Relaxed crystal structures

WMoSe4 (Pm), relaxed in HSE06+D3:
{"group": "Pm", "cell": {"a": 5.611, "b": 3.24, "c": 6.509, "beta": 106.67}, "sites": [["Mo", "1a", 0, 0, 0], ["W", "1b", 0.502, 0.5, 0], ["Se", "1a", 0.4223, 0, 0.2661], ["Se", "1a", 0.2454, 0, 0.7344], ["Se", "1b", 0.9235, 0.5, 0.2659], ["Se", "1b", 0.7466, 0.5, 0.7343]]}

HfMo3Se8 (P3m1), relaxed in HSE06+D3:
{"group": "P3m1", "cell": {"a": 6.816, "c": 5.894}, "sites": [["Hf", "1a", 0, 0, 0.492], ["Mo", "3d", 0.4704, 0.5296, 0.485], ["Se", "1b", "1/3", "2/3", 0.7955], ["Se", "1c", "2/3", "1/3", 0.2694], ["Se", "3d", 0.1686, 0.8314, 0.1979], ["Se", "3d", 0.8241, 0.1759, 0.7447]]}

NaMoSe2 (P-1), relaxed in HSE06+D3:
{"group": "P-1", "cell": {"a": 6.858, "b": 7.022, "c": 7.357, "alpha": 89.59, "beta": 103.29, "gamma": 60.3}, "sites": [["Mo", "2i", 0.1954, 0.7916, -0.001], ["Mo", "2i", 0.2455, 0.1869, -0.0051], ["Se", "2i", 0.0013, 0.8942, 0.2549], ["Se", "2i", 0.4989, 0.849, 0.2204], ["Se", "2i", 0.9874, 0.3996, 0.2014], ["Se", "2i", 0.4713, 0.3738, 0.1777], ["Na", "2i", 0.2757, 0.0074, 0.506], ["Na", "2i", 0.2607, 0.5132, 0.5046]]}

NaMoSe2 (P-1), no spin, relaxed in HSE06+D3:
{"group": "P-1", "cell": {"a": 7.037, "b": 6.84, "c": 7.302, "alpha": 90.2, "beta": 103.3, "gamma": 119.54}, "sites": [["Na", "2i", 0.2093, 0.4748, 0.4899], ["Na", "2i", 0.2177, 0.9895, 0.4865], ["Mo", "2i", 0.2962, 0.8045, 0.0035], ["Mo", "2i", 0.318, 0.2515, 0.007], ["Se", "2i", 0.0059, 0.8857, 0.8061], ["Se", "2i", 0.0391, 0.3847, 0.8236], ["Se", "2i", 0.4695, 0.6155, 0.2303], ["Se", "2i", 0.4781, 0.8698, 0.7413]]}

LiMoSe2 (P-1), relaxed in HSE06+D3:
{"group": "P-1", "cell": {"a": 6.963, "b": 6.752, "c": 6.699, "alpha": 90.18, "beta": 104.65, "gamma": 119.59}, "sites": [["Li", "2i", 0.1899, 0.4724, 0.4858], ["Li", "2i", 0.1962, 0.9753, 0.4919], ["Mo", "2i", 0.2974, 0.8056, 0.0037], ["Mo", "2i", 0.3203, 0.2528, 0.0068], ["Se", "2i", 0.9948, 0.8808, 0.7841], ["Se", "2i", 0.0313, 0.3803, 0.8033], ["Se", "2i", 0.4766, 0.6192, 0.2575], ["Se", "2i", 0.4681, 0.8639, 0.7119]]}

LiMoSe2 (P-1), relaxed in r2SCAN+rVV10:
{"group": "P-1", "cell": {"a": 7.101, "b": 6.897, "c": 6.907, "alpha": 90.24, "beta": 104.46, "gamma": 119.51}, "sites": [["Li", "2i", 0.1971, 0.4755, 0.4855], ["Li", "2i", 0.2013, 0.9765, 0.4876], ["Mo", "2i", 0.2982, 0.8056, 0.003], ["Mo", "2i", 0.3182, 0.2513, 0.0059], ["Se", "2i", 0.9997, 0.8824, 0.7857], ["Se", "2i", 0.0324, 0.3815, 0.8049], ["Se", "2i", 0.4756, 0.6185, 0.2496], ["Se", "2i", 0.472, 0.8657, 0.7194]]}

Mg3Mo2Se7 (P312), relaxed in HSE06+D3:
{"group": "P312", "cell": {"a": 6.859, "c": 13.166}, "sites": [["Mo", "1a", 0, 0, 0], ["Mo", "3j", 0.4996, 0.5004, 0], ["Se", "2h", "1/3", "2/3", 0.1219], ["Se", "6l", 0.8349, 0.1684, 0.1207], ["Se", "6l", 0.3333, -0.0007, 0.6329], ["Mg", "6l", 0.3333, 0.0001, 0.426]]}

WMoSe4 (Pmma), relaxed in HSE06+D3:
{"group": "Pmma", "cell": {"a": 12.632, "b": 3.244, "c": 5.617}, "sites": [["Mo", "2e", 0.25, 0, -0.0014], ["W", "2f", 0.25, 0.5, 0.5004], ["Se", "4i", 0.1188, 0, 0.3323], ["Se", "4j", 0.1189, 0.5, 0.8334]]}
